Relaxed structures from a DFT study of these cases:
- the reaction Hf(acac)* + F* + Hacac(g) → Hf(acac)2* + HF(g) at a top Hf atom (originally bonded to already come out onto the surface, 6.3 Å from its site, and has 6 F) on fluorinated monoclinic HfO2(-111), with 18.3 F per nm²
- the reaction Hf(acac)2* + 2 F* → Hf vacancy + HfF2(acac)2(g) at a top Hf atom (originally bonded to already come out onto the surface, 6.3 Å from its site, and has 6 F) on fluorinated monoclinic HfO2(-111), with 18.3 F per nm²
- the reaction Hf* + 4 F* → Hf vacancy + HfF4(g) at a top Hf atom (originally bonded to already come out onto the surface, 6.3 Å from its site, and has 6 F) on fluorinated monoclinic HfO2(-111), with 18.3 F per nm²
- the reaction Hf* + 4 F* + 2 Hacac(g) → Hf vacancy + HfF2(acac)2(g) + 2 HF(g) at a top Hf atom (originally bonded to already come out onto the surface, 6.3 Å from its site, and has 6 F) on fluorinated monoclinic HfO2(-111), with 18.3 F per nm²
- the reaction Hf(acac)* + F* + Sn(acac)2(g) → Hf(acac)2* + SnF(acac)(g) at a top Hf atom (originally bonded to already come out onto the surface, 6.3 Å from its site, and has 6 F) on fluorinated monoclinic HfO2(-111), with 18.3 F per nm²
- the reaction Hf* + 4 F* + 2 Sn(acac)2(g) → Hf vacancy + HfF2(acac)2(g) + 2 SnF(acac)(g) at a top Hf atom (originally bonded to already come out onto the surface, 6.3 Å from its site, and has 6 F) on fluorinated monoclinic HfO2(-111), with 18.3 F per nm²
- a top Hf atom (originally bonded to already come out onto the surface, 6.3 Å from its site, and has 6 F) carrying 1 acac (the surface has 1 F fewer) on fluorinated monoclinic HfO2(-111), with 18.3 F per nm²
- a top Hf atom (originally bonded to already come out onto the surface, 6.3 Å from its site, and has 6 F) carrying 2 acac (the surface has 2 F fewer) on fluorinated monoclinic HfO2(-111), with 18.3 F per nm²

They can include metastable forms and reference structures, such as a clean host or a free molecule. Learned potentials proposed many of the starting structures, and made any amorphous part.

A slab (C10F46H14Hf36O52), relaxed in r2SCAN+rVV10 with the first 48 atoms held:
158
Lattice="11.8704 0 0 -4.9449 11.0328 0 0 0 30" pbc="T T F"
F 9.338 1.95 6.002
F 3.736 5.632 6
F -1.868 9.308 6
F 6.496 1.331 6.55
F 0.893 5.012 6.549
F 7.156 8.689 6.55
F 2.478 2.904 6.79
F 8.741 6.584 6.793
F 3.136 10.257 6.793
F -0.059 2.375 6.91
F 6.208 6.051 6.912
F 0.603 9.726 6.913
F 7.902 3.656 7.112
F 2.297 7.333 7.113
F -3.308 11.009 7.113
F 10.588 0.273 7.436
F 4.982 3.952 7.436
F -0.624 7.63 7.437
O 4.238 0.622 7.831
Hf 9.644 2.478 7.787
O -1.368 4.301 7.831
Hf 4.039 6.155 7.787
O 4.898 7.978 7.832
Hf -1.566 9.832 7.787
Hf 6.326 0.195 8.047
Hf 0.721 3.875 8.045
Hf 6.986 7.552 8.046
Hf 3.796 2.488 8.232
Hf -1.809 6.166 8.234
Hf 4.457 9.844 8.233
F 8.348 0.873 8.5
F 2.743 4.551 8.499
F -2.862 8.229 8.502
Hf 0.484 0.349 8.714
Hf 6.749 4.027 8.713
Hf 1.143 7.705 8.713
F 1.806 2.053 8.871
O 5.873 2.157 8.941
F 8.072 5.729 8.873
O 0.267 5.835 8.941
F 2.467 9.407 8.875
O 6.533 9.512 8.942
O -0.677 2.062 9.205
O 5.588 5.74 9.205
O -0.017 9.419 9.206
O 8.494 3.226 9.455
O 2.889 6.904 9.455
O -2.716 10.583 9.456
O 3.807 2.914 10.18
O -1.793 6.588 10.167
O 4.475 10.296 10.169
O 6.614 0.187 10.5
O 1.007 3.874 10.499
O 7.252 7.558 10.485
O 0.209 0.267 10.806
O 6.48 3.942 10.815
O 0.883 7.62 10.82
Hf 5.491 1.981 11.113
Hf -0.115 5.653 11.095
Hf 6.152 9.34 11.107
O 4.203 0.422 11.226
O 4.852 7.777 11.239
Hf -0.264 2.307 11.255
O -1.383 4.083 11.274
Hf 5.972 5.992 11.287
Hf 0.372 9.686 11.317
Hf 8.544 3.495 11.514
Hf 2.932 7.158 11.484
Hf -2.677 10.859 11.514
O 9.67 1.69 11.618
O 4.021 5.367 11.573
O -1.564 9.047 11.564
Hf 8.381 0.109 11.738
Hf -2.855 7.488 11.714
Hf 2.787 3.745 11.776
O 1.746 1.852 12.043
O 8.017 5.546 11.988
O 2.443 9.205 12.038
O 7.246 1.902 12.292
O 1.63 5.589 12.32
O -3.969 9.283 12.303
O -1.196 6.501 12.632
O 5.077 10.151 12.649
O 4.485 2.838 12.684
F -0.173 2.658 13.328
O 5.989 6.338 13.342
O 0.476 10.09 13.363
O 8.733 3.678 13.599
O 3.222 7.318 13.646
O -2.275 10.994 13.583
O -3.218 7.354 13.837
O 2.412 3.688 13.914
O 8.049 0.028 13.961
F 0.716 7.535 13.969
Hf 7.708 5.395 14.081
Hf 2.14 9.153 14.116
O 0.174 0.098 14.228
Hf 1.452 1.673 14.255
Hf 2.019 5.665 14.445
Hf 7.702 2.129 14.455
O 6.453 3.812 14.49
F 0.004 5.223 14.546
F 6.232 8.741 14.515
Hf -3.523 9.395 14.537
Hf -1.272 6.911 14.61
F 5.683 1.364 14.68
Hf 5.194 10.745 14.654
F 9.764 1.671 14.813
Hf 4.512 3.406 14.752
O -1.484 8.874 14.919
O 4.006 5.333 15.027
Hf 4.95 7.076 15.002
Hf -0.695 10.736 15.089
F 3.353 1.727 15.189
F 3.954 9.067 15.246
F 9.317 5.544 15.447
F 6.714 6.201 15.71
F 1.132 9.747 15.746
F 0.773 2.368 15.889
F 2.146 7.294 15.865
F -2.812 10.847 15.885
F 8.006 8.55 16.237
F 7.721 2.066 16.36
F 1.718 5.01 16.353
F -0.348 6.93 16.468
F 5.553 10.56 16.529
F 4.781 3.227 16.641
F 4.457 0.095 16.94
O 4.787 7.302 17.007
H -1.226 2.777 17.606
Hf 1.223 6.551 17.839
H 7.371 7.418 17.876
H 6.632 5.872 18.245
C 5.273 7.491 18.192
O 2.469 8.16 18.183
O 0.091 4.85 18.33
H -0.213 1.604 18.48
C -0.619 2.613 18.496
C 6.618 6.934 18.5
C 0.449 3.649 18.564
H 4.842 3.999 18.815
C 1.763 3.305 18.931
O 2.629 5.504 18.877
H 1.985 2.265 19.118
C 2.772 4.232 19.115
C 3.253 8.627 19.073
F 0.126 7.342 19.181
C 4.588 8.223 19.157
H 10.596 2.728 19.364
H 6.868 7.065 19.55
H 2.339 10.477 19.467
C 4.117 3.836 19.615
H 4.155 2.789 19.904
H 5.141 8.497 20.044
C 2.665 9.601 20.035
H 4.392 4.475 20.457
H 1.765 9.168 20.477
H 3.367 9.907 20.806

A slab (C10F46H14Hf36O52), relaxed in r2SCAN+rVV10 with the first 48 atoms held:
158
Lattice="11.8704 0 0 -4.9449 11.0328 0 0 0 30" pbc="T T F"
F 9.338 1.95 6.002
F 3.736 5.632 6
F -1.868 9.308 6
F 6.496 1.331 6.55
F 0.893 5.012 6.549
F 7.156 8.689 6.55
F 2.478 2.904 6.79
F 8.741 6.584 6.793
F 3.136 10.257 6.793
F -0.059 2.375 6.91
F 6.208 6.051 6.912
F 0.603 9.726 6.913
F 7.902 3.656 7.112
F 2.297 7.333 7.113
F -3.308 11.009 7.113
F 10.588 0.273 7.436
F 4.982 3.952 7.436
F -0.624 7.63 7.437
O 4.238 0.622 7.831
Hf 9.644 2.478 7.787
O -1.368 4.301 7.831
Hf 4.039 6.155 7.787
O 4.898 7.978 7.832
Hf -1.566 9.832 7.787
Hf 6.326 0.195 8.047
Hf 0.721 3.875 8.045
Hf 6.986 7.552 8.046
Hf 3.796 2.488 8.232
Hf -1.809 6.166 8.234
Hf 4.457 9.844 8.233
F 8.348 0.873 8.5
F 2.743 4.551 8.499
F -2.862 8.229 8.502
Hf 0.484 0.349 8.714
Hf 6.749 4.027 8.713
Hf 1.143 7.705 8.713
F 1.806 2.053 8.871
O 5.873 2.157 8.941
F 8.072 5.729 8.873
O 0.267 5.835 8.941
F 2.467 9.407 8.875
O 6.533 9.512 8.942
O -0.677 2.062 9.205
O 5.588 5.74 9.205
O -0.017 9.419 9.206
O 8.494 3.226 9.455
O 2.889 6.904 9.455
O -2.716 10.583 9.456
O 3.792 2.905 10.187
O -1.785 6.589 10.171
O 4.482 10.302 10.159
O 6.592 0.194 10.481
O 1.01 3.871 10.522
O 7.268 7.557 10.479
O 0.213 0.262 10.8
O 6.481 3.944 10.815
O 0.879 7.617 10.822
Hf 5.471 2 11.115
Hf -0.1 5.657 11.129
Hf 6.156 9.316 11.068
O 4.86 7.776 11.201
O 4.203 0.419 11.28
Hf -0.266 2.307 11.256
O -1.385 4.084 11.271
Hf 5.972 5.994 11.293
Hf 0.376 9.671 11.306
Hf 8.545 3.502 11.517
O 4.025 5.36 11.546
Hf 2.929 7.146 11.497
Hf -2.676 10.865 11.501
O 9.666 1.685 11.631
O -1.569 9.056 11.576
Hf 8.346 0.115 11.701
Hf -2.832 7.459 11.722
Hf 2.776 3.773 11.812
O 8.026 5.543 11.996
O 2.436 9.221 12.011
O 1.749 1.838 12.055
O 7.23 1.906 12.283
O -3.961 9.274 12.291
O 1.643 5.596 12.353
O -1.18 6.525 12.649
O 5.064 10.141 12.611
O 4.478 2.844 12.701
F -0.188 2.697 13.316
O 5.983 6.325 13.331
O 0.489 10.01 13.369
O 8.711 3.667 13.606
O 3.31 7.401 13.565
O -2.304 10.963 13.658
O 8.06 0.038 13.899
O 2.387 3.655 13.942
O -3.248 7.36 13.864
O 0.164 0.12 14.039
Hf 7.658 5.392 14.096
F 0.756 7.506 14.089
Hf 2.201 9.11 14.124
Hf 1.426 1.718 14.249
Hf 7.694 2.121 14.442
Hf -3.542 9.384 14.416
O 6.436 3.782 14.537
F -0.038 5.17 14.512
F 6.228 8.74 14.457
Hf 5.212 10.749 14.506
Hf 1.963 5.655 14.644
F 5.667 1.338 14.655
Hf -1.274 6.886 14.69
Hf 4.482 3.381 14.78
F 9.766 1.641 14.852
O 4.019 5.307 14.987
Hf 4.871 7.096 15.023
O -1.577 8.9 14.972
Hf -0.636 10.694 15.003
F 3.309 1.652 15.228
F 4.009 9.216 15.293
F 9.267 5.525 15.457
F 6.682 6.212 15.716
F 1.191 9.777 15.738
F 2.514 7.353 15.774
F 0.613 2.279 15.877
F -3.215 10.856 16.013
F 7.697 1.935 16.349
F 7.86 8.652 16.305
F 1.754 4.851 16.351
F -0.392 6.899 16.408
F 6.006 10.533 16.41
F 4.727 3.164 16.667
F 4.936 7.478 16.897
F -0.647 10.949 16.886
Hf -4.275 10.184 17.818
H 2.694 3.145 18.036
H -0.045 8.774 18.21
H 6.074 6.05 18.322
O 1.5 0.934 18.415
O -2.48 9.512 18.54
H 8.633 1.286 18.62
C 1.023 2.07 18.777
C -2.034 8.328 18.771
O 7 8.498 18.817
C 2.002 3.181 18.877
H 1.518 4.153 18.919
C -2.886 7.226 18.874
C 7.596 7.36 18.937
H -2.453 6.249 19.025
H -0.226 7.194 19.014
C -0.568 8.225 18.993
O 6.069 10.981 18.952
C -0.324 2.238 19.107
C 10.661 1.169 19.183
C 6.713 6.193 19.197
H -0.679 3.228 19.351
H 7.275 5.285 19.397
C 9.228 1.367 19.535
H 2.596 3.029 19.784
H -0.334 8.716 19.942
H 9.045 2.345 19.976
H 6.048 6.422 20.032
H 8.897 0.576 20.208

A slab (C10F46H14Hf36O52), relaxed in r2SCAN+rVV10 with the first 48 atoms held:
158
Lattice="11.8704 0 0 -4.9449 11.0328 0 0 0 30" pbc="T T F"
F 9.338 1.95 6.002
F 3.736 5.632 6
F -1.868 9.308 6
F 6.496 1.331 6.55
F 0.893 5.012 6.549
F 7.156 8.689 6.55
F 2.478 2.904 6.79
F 8.741 6.584 6.793
F 3.136 10.257 6.793
F -0.059 2.375 6.91
F 6.208 6.051 6.912
F 0.603 9.726 6.913
F 7.902 3.656 7.112
F 2.297 7.333 7.113
F -3.308 11.009 7.113
F 10.588 0.273 7.436
F 4.982 3.952 7.436
F -0.624 7.63 7.437
O 4.238 0.622 7.831
Hf 9.644 2.478 7.787
O -1.368 4.301 7.831
Hf 4.039 6.155 7.787
O 4.898 7.978 7.832
Hf -1.566 9.832 7.787
Hf 6.326 0.195 8.047
Hf 0.721 3.875 8.045
Hf 6.986 7.552 8.046
Hf 3.796 2.488 8.232
Hf -1.809 6.166 8.234
Hf 4.457 9.844 8.233
F 8.348 0.873 8.5
F 2.743 4.551 8.499
F -2.862 8.229 8.502
Hf 0.484 0.349 8.714
Hf 6.749 4.027 8.713
Hf 1.143 7.705 8.713
F 1.806 2.053 8.871
O 5.873 2.157 8.941
F 8.072 5.729 8.873
O 0.267 5.835 8.941
F 2.467 9.407 8.875
O 6.533 9.512 8.942
O -0.677 2.062 9.205
O 5.588 5.74 9.205
O -0.017 9.419 9.206
O 8.494 3.226 9.455
O 2.889 6.904 9.455
O -2.716 10.583 9.456
O 3.805 2.913 10.182
O -1.793 6.584 10.166
O 4.476 10.295 10.167
O 6.609 0.19 10.496
O 1.01 3.874 10.502
O 7.249 7.557 10.481
O 0.208 0.266 10.807
O 6.48 3.942 10.815
O 0.885 7.618 10.819
Hf 5.486 1.984 11.115
Hf -0.109 5.652 11.092
Hf 6.152 9.338 11.108
O 4.201 0.422 11.233
Hf -0.262 2.308 11.256
O -1.379 4.085 11.285
Hf 5.976 5.989 11.287
O 4.852 7.776 11.254
Hf 0.367 9.686 11.306
Hf 8.544 3.499 11.516
Hf 2.933 7.15 11.485
Hf -2.681 10.856 11.52
O 9.669 1.693 11.612
O 4.019 5.365 11.567
O -1.568 9.047 11.554
Hf 8.383 0.116 11.728
Hf -2.86 7.487 11.711
Hf 2.787 3.743 11.786
O 1.745 1.849 12.048
O 8.025 5.545 11.985
O 2.443 9.207 12.025
O 7.244 1.905 12.289
O 1.634 5.589 12.331
O -3.972 9.277 12.304
O -1.177 6.527 12.618
O 5.073 10.156 12.648
O 4.48 2.838 12.693
F -0.186 2.628 13.331
O 5.991 6.312 13.331
O 0.464 10.071 13.357
O 8.723 3.677 13.603
O -2.28 10.98 13.592
O 3.197 7.322 13.667
O -3.222 7.343 13.833
O 8.044 0.034 13.949
O 2.394 3.679 13.926
F 0.748 7.515 14.04
Hf 7.69 5.393 14.09
Hf 2.147 9.172 14.09
O 0.176 0.079 14.242
Hf 1.443 1.665 14.266
Hf 7.695 2.128 14.454
O 6.442 3.798 14.5
F -0.012 5.178 14.487
Hf 2.003 5.649 14.468
F 6.226 8.732 14.508
Hf -1.271 6.891 14.589
Hf -3.53 9.372 14.56
F 5.679 1.344 14.685
Hf 5.194 10.746 14.655
F 9.757 1.669 14.813
Hf 4.504 3.4 14.77
O -1.483 8.852 14.927
O 3.984 5.321 15.023
Hf 4.933 7.084 14.993
Hf -0.699 10.717 15.079
F 3.348 1.712 15.198
F 3.942 9.08 15.245
F 9.322 5.535 15.45
F 6.7 6.188 15.713
F 1.136 9.715 15.736
F 0.747 2.338 15.895
F -2.802 10.816 15.903
F 2.231 7.239 16.003
F 8.006 8.519 16.253
F 7.72 2.071 16.361
F 1.635 4.963 16.378
F -0.251 6.873 16.368
F 5.542 10.564 16.532
F 4.768 3.217 16.659
F 4.454 0.044 16.943
F 4.82 7.309 16.886
H 10.01 3.449 17.479
Hf 1.27 6.493 17.83
H 8.601 4.147 18.322
H -1.742 9.685 18.313
C 9.674 3.979 18.374
O -0.142 5.118 18.47
C -1.421 5.243 18.502
H 4.786 9.437 18.475
O 2.561 7.881 18.619
C -2.055 6.481 18.652
H 8.735 6.514 18.66
C -1.354 7.673 18.829
O -0.062 7.734 18.796
O 2.526 5.285 18.892
H 4.649 3.662 18.983
H -3.137 8.848 19.039
C -2.056 8.96 19.069
H 9.904 3.326 19.219
C 3.662 7.855 19.279
C 4.351 9.16 19.441
C 3.646 5.426 19.519
H 3.626 9.933 19.699
C 4.205 6.67 19.78
C 4.319 4.158 19.903
H -1.741 9.366 20.034
H 5.145 9.116 20.184
H 5.144 6.718 20.311
H 3.601 3.489 20.377
H 5.174 4.325 20.554

A slab (C10F46H14Hf36O52), relaxed in r2SCAN+rVV10 with the first 48 atoms held:
158
Lattice="11.8704 0 0 -4.9449 11.0328 0 0 0 30" pbc="T T F"
F 9.338 1.95 6.002
F 3.736 5.632 6
F -1.868 9.308 6
F 6.496 1.331 6.55
F 0.893 5.012 6.549
F 7.156 8.689 6.55
F 2.478 2.904 6.79
F 8.741 6.584 6.793
F 3.136 10.257 6.793
F -0.059 2.375 6.91
F 6.208 6.051 6.912
F 0.603 9.726 6.913
F 7.902 3.656 7.112
F 2.297 7.333 7.113
F -3.308 11.009 7.113
F 10.588 0.273 7.436
F 4.982 3.952 7.436
F -0.624 7.63 7.437
O 4.238 0.622 7.831
Hf 9.644 2.478 7.787
O -1.368 4.301 7.831
Hf 4.039 6.155 7.787
O 4.898 7.978 7.832
Hf -1.566 9.832 7.787
Hf 6.326 0.195 8.047
Hf 0.721 3.875 8.045
Hf 6.986 7.552 8.046
Hf 3.796 2.488 8.232
Hf -1.809 6.166 8.234
Hf 4.457 9.844 8.233
F 8.348 0.873 8.5
F 2.743 4.551 8.499
F -2.862 8.229 8.502
Hf 0.484 0.349 8.714
Hf 6.749 4.027 8.713
Hf 1.143 7.705 8.713
F 1.806 2.053 8.871
O 5.873 2.157 8.941
F 8.072 5.729 8.873
O 0.267 5.835 8.941
F 2.467 9.407 8.875
O 6.533 9.512 8.942
O -0.677 2.062 9.205
O 5.588 5.74 9.205
O -0.017 9.419 9.206
O 8.494 3.226 9.455
O 2.889 6.904 9.455
O -2.716 10.583 9.456
O 3.805 2.914 10.182
O -1.792 6.584 10.166
O 4.476 10.296 10.167
O 6.61 0.19 10.496
O 1.01 3.874 10.503
O 7.249 7.557 10.481
O 0.208 0.266 10.807
O 6.48 3.942 10.815
O 0.885 7.618 10.819
Hf 5.486 1.984 11.115
Hf -0.109 5.652 11.092
Hf 6.151 9.338 11.107
O 4.201 0.422 11.232
Hf -0.261 2.307 11.257
O -1.379 4.085 11.284
Hf 5.975 5.989 11.287
O 4.851 7.776 11.252
Hf 0.367 9.686 11.306
Hf 8.544 3.499 11.516
Hf 2.933 7.151 11.486
Hf -2.681 10.857 11.519
O 9.67 1.693 11.614
O 4.019 5.365 11.568
O -1.567 9.047 11.554
Hf 8.382 0.116 11.727
Hf -2.86 7.487 11.71
Hf 2.787 3.742 11.787
O 1.746 1.849 12.049
O 8.026 5.545 11.985
O 2.443 9.207 12.025
O 7.243 1.906 12.289
O 1.633 5.589 12.333
O -3.972 9.277 12.302
O -1.177 6.527 12.62
O 5.071 10.154 12.646
O 4.481 2.838 12.693
F -0.183 2.634 13.331
O 5.992 6.314 13.331
O 0.465 10.073 13.357
O 8.723 3.678 13.603
O -2.278 10.98 13.59
O 3.198 7.322 13.666
O -3.221 7.344 13.833
O 8.045 0.036 13.948
O 2.396 3.68 13.928
F 0.746 7.518 14.038
Hf 7.691 5.395 14.09
Hf 2.147 9.173 14.091
O 0.173 0.082 14.227
Hf 1.443 1.664 14.269
Hf 7.695 2.129 14.454
O 6.443 3.8 14.5
F -0.01 5.182 14.495
Hf 2.005 5.65 14.467
F 6.227 8.734 14.505
Hf -1.27 6.894 14.589
Hf -3.532 9.375 14.556
F 5.679 1.345 14.688
Hf 5.194 10.749 14.65
F 9.757 1.671 14.813
Hf 4.505 3.402 14.771
O -1.486 8.857 14.929
O 3.986 5.323 15.022
Hf 4.934 7.087 14.993
Hf -0.7 10.72 15.077
F 3.35 1.713 15.198
F 3.944 9.082 15.244
F 9.323 5.538 15.45
F 6.7 6.191 15.713
F 1.139 9.725 15.736
F 0.739 2.339 15.894
F -2.821 10.831 15.893
F 2.228 7.249 15.997
F 8.007 8.523 16.251
F 7.719 2.072 16.36
F 1.644 4.972 16.381
F -0.253 6.881 16.372
F 5.554 10.565 16.525
F 4.768 3.218 16.66
F 4.433 0.026 16.945
F 4.815 7.308 16.887
H 10.054 3.441 17.436
Hf 1.276 6.508 17.827
H 8.645 4.09 18.315
H -1.807 9.632 18.297
C 9.721 3.94 18.35
O -0.112 5.107 18.467
C -1.393 5.214 18.498
H 4.805 9.473 18.468
O 2.551 7.922 18.602
C -2.044 6.442 18.657
H 8.746 6.459 18.665
C -1.36 7.642 18.841
O -0.069 7.723 18.807
O 2.554 5.329 18.894
H 4.643 3.705 19.014
H -3.158 8.79 19.092
C -2.079 8.92 19.082
H 9.977 3.267 19.172
C 3.645 7.918 19.271
C 4.322 9.232 19.422
C 3.667 5.492 19.528
H 3.585 10.011 19.616
C 4.202 6.746 19.789
C 4.355 4.236 19.926
H -1.734 9.355 20.023
H 5.08 9.214 20.202
H 5.135 6.812 20.327
H 3.655 3.588 20.457
H 5.235 4.423 20.537
